Relaxed structures: R-3m Bi3Se4(0001) on C2/m Hf2Te(001)

7 cells of Bi3Se4(0001) on 4 of Hf2Te(001), with [10-10] along [010]; the film is strained by +0.1% and −0.3% in the plane and +0.2% along its normal. The learned potential PET-MAD placed the film on the substrate, for up to three pairs of terminations. DFT then relaxed up to 6 Å on each side of the interface, with the rest of the substrate held and the rest of the film rigid, and the same atoms of each slab alone.

The interface (21 Bi, 64 Hf, 28 Se and 32 Te atoms), relaxed in r2SCAN+rVV10:
145
Lattice="7.4694 0 0 -3.7347 15.1567 0 0 0 44.8" pbc="T T F"
Te 0 2.062 6.971
Te 3.735 2.062 6.971
Te -1.867 9.641 6.971
Te 1.868 9.641 6.971
Hf 1.865 4.18 7.366
Hf 5.6 4.18 7.366
Hf -0.002 11.758 7.366
Hf 3.733 11.758 7.366
Te 0.002 6.34 7.652
Te 3.736 6.34 7.652
Te -1.866 13.918 7.652
Te 1.869 13.918 7.652
Hf 1.867 1.331 9.185
Hf 5.602 1.331 9.185
Hf 0 8.909 9.185
Hf 3.735 8.909 9.185
Hf -0.001 3.804 9.629
Hf 3.734 3.804 9.629
Hf -1.868 11.383 9.629
Hf 1.866 11.383 9.629
Hf 1.868 6.261 9.984
Hf 5.602 6.261 9.984
Hf 0 13.84 9.984
Hf 3.735 13.84 9.984
Hf 0 1.228 11.542
Hf 3.735 1.228 11.542
Hf -1.867 8.806 11.542
Hf 1.867 8.806 11.542
Hf 1.867 3.679 11.943
Hf 5.602 3.679 11.943
Hf 0 11.257 11.943
Hf 3.735 11.257 11.943
Hf 0 6.121 12.349
Hf 3.735 6.121 12.349
Hf -1.867 13.699 12.349
Hf 1.867 13.699 12.349
Te 1.867 1.16 13.803
Te 5.602 1.16 13.803
Te 0 8.738 13.803
Te 3.735 8.738 13.803
Hf 0 3.266 14.515
Hf 3.735 3.266 14.515
Te 1.867 5.481 14.491
Te 5.602 5.481 14.491
Hf -1.867 10.844 14.515
Hf 1.867 10.844 14.515
Te 0 13.06 14.491
Te 3.735 13.06 14.491
Te 0 1.948 17.086
Te 3.735 1.948 17.086
Hf 1.867 4.164 17.062
Hf 5.602 4.164 17.062
Te -1.867 9.527 17.086
Te 1.867 9.527 17.086
Hf 0 11.743 17.062
Hf 3.735 11.743 17.062
Te 0 6.27 17.774
Te 3.735 6.27 17.774
Te -1.867 13.848 17.774
Te 1.867 13.848 17.774
Hf 1.867 1.309 19.228
Hf 5.602 1.309 19.228
Hf 0 8.887 19.228
Hf 3.735 8.887 19.228
Hf 0 3.751 19.634
Hf 3.735 3.751 19.634
Hf -1.867 11.329 19.634
Hf 1.867 11.329 19.634
Hf 1.867 6.202 20.035
Hf 5.602 6.202 20.035
Hf 0 13.78 20.035
Hf 3.735 13.78 20.035
Hf -0.004 1.277 21.589
Hf 3.76 1.279 21.576
Hf -1.886 8.848 21.58
Hf 1.891 8.85 21.585
Hf 1.87 3.719 21.967
Hf 5.601 3.723 21.999
Hf -0.006 11.285 22.028
Hf 3.74 11.285 22.04
Hf -0.011 6.138 22.4
Hf 3.736 6.168 22.391
Hf -1.858 13.749 22.38
Hf 1.866 13.743 22.375
Te 1.878 1.226 23.815
Te -0.003 8.751 23.772
Te 5.62 1.218 23.898
Te 3.737 8.788 23.9
Hf 3.744 3.309 24.519
Te 1.859 5.447 24.52
Te 0.015 13.073 24.531
Te 3.741 13.089 24.506
Te 5.583 5.519 24.599
Hf -0.016 3.276 24.788
Hf -1.835 10.845 24.763
Hf 1.824 10.832 24.757
Se -0.014 10.04 26.647
Se 3.67 10.746 26.801
Se 3.539 2.765 27.013
Bi 0.668 1.403 27.281
Se -0.34 3.835 27.299
Se 1.973 14.934 27.464
Se 1.744 6.949 27.699
Se -1.485 13.543 27.922
Bi 5.746 6.632 28.397
Bi 3.476 8.697 28.75
Bi 3.209 4.94 28.792
Bi 2.879 12.757 28.857
Bi -0.029 11.479 28.962
Bi 3.525 0.447 29.108
Se 0.933 13.71 31.141
Se 0.957 0.537 31.24
Se 4.655 2.763 31.216
Se 4.758 7.036 31.17
Se 4.628 11.361 31.234
Se 0.911 4.915 31.285
Se 0.918 9.263 31.262
Bi 5.923 0.575 32.784
Bi 2.188 2.74 32.784
Bi 5.923 4.905 32.784
Bi 2.188 7.071 32.784
Bi -1.546 9.236 32.784
Bi 2.188 11.401 32.784
Bi -1.546 13.566 32.784
Se 3.425 0.573 34.418
Se -0.309 2.739 34.418
Se 3.425 4.904 34.418
Se -0.309 7.069 34.418
Se 3.425 9.234 34.418
Se -0.309 11.4 34.418
Se 3.425 13.565 34.418
Bi 0.936 0.568 36.406
Bi 4.67 2.733 36.406
Bi 0.936 4.899 36.406
Bi 4.67 7.064 36.406
Bi 0.936 9.229 36.406
Bi -2.799 11.394 36.406
Bi 0.935 13.56 36.406
Se 5.909 0.566 37.803
Se 2.175 2.732 37.803
Se 5.909 4.897 37.803
Se 2.175 7.062 37.803
Se -1.56 9.227 37.803
Se 2.175 11.393 37.803
Se -1.56 13.558 37.803

The strained slab of R-3m Bi3Se4(0001) alone (21 Bi and 28 Se atoms), relaxed in r2SCAN+rVV10:
49
Lattice="7.4694 0 0 -3.7347 15.1567 0 0 0 23.04" pbc="T T F"
Se 5.924 0.621 6.546
Se 2.189 2.786 6.546
Se 5.923 4.951 6.546
Se 2.189 7.117 6.546
Se -1.546 9.282 6.546
Se 2.189 11.447 6.546
Se -1.546 13.612 6.546
Bi 3.453 0.608 7.915
Bi -0.281 2.773 7.915
Bi 3.453 4.938 7.915
Bi -0.281 7.104 7.915
Bi 3.453 9.269 7.915
Bi -0.281 11.434 7.915
Bi 3.453 13.599 7.915
Se 0.935 0.616 9.905
Se 4.669 2.781 9.905
Se 0.935 4.946 9.905
Se 4.67 7.112 9.905
Se 0.935 9.277 9.905
Se -2.8 11.442 9.905
Se 0.935 13.607 9.905
Bi 5.931 0.606 11.519
Bi 2.196 2.771 11.519
Bi 5.931 4.936 11.519
Bi 2.196 7.101 11.519
Bi -1.539 9.267 11.519
Bi 2.196 11.432 11.519
Bi -1.539 13.597 11.519
Se 3.433 0.604 13.153
Se -0.302 2.769 13.153
Se 3.433 4.934 13.153
Se -0.302 7.1 13.153
Se 3.433 9.265 13.153
Se -0.302 11.43 13.153
Se 3.433 13.595 13.153
Bi 0.943 0.599 15.141
Bi 4.678 2.764 15.141
Bi 0.943 4.929 15.141
Bi 4.678 7.094 15.141
Bi 0.943 9.26 15.141
Bi -2.792 11.425 15.141
Bi 0.943 13.59 15.141
Se 5.917 0.597 16.538
Se 2.182 2.762 16.538
Se 5.917 4.928 16.538
Se 2.182 7.093 16.538
Se -1.552 9.258 16.538
Se 2.182 11.423 16.538
Se -1.552 13.588 16.538
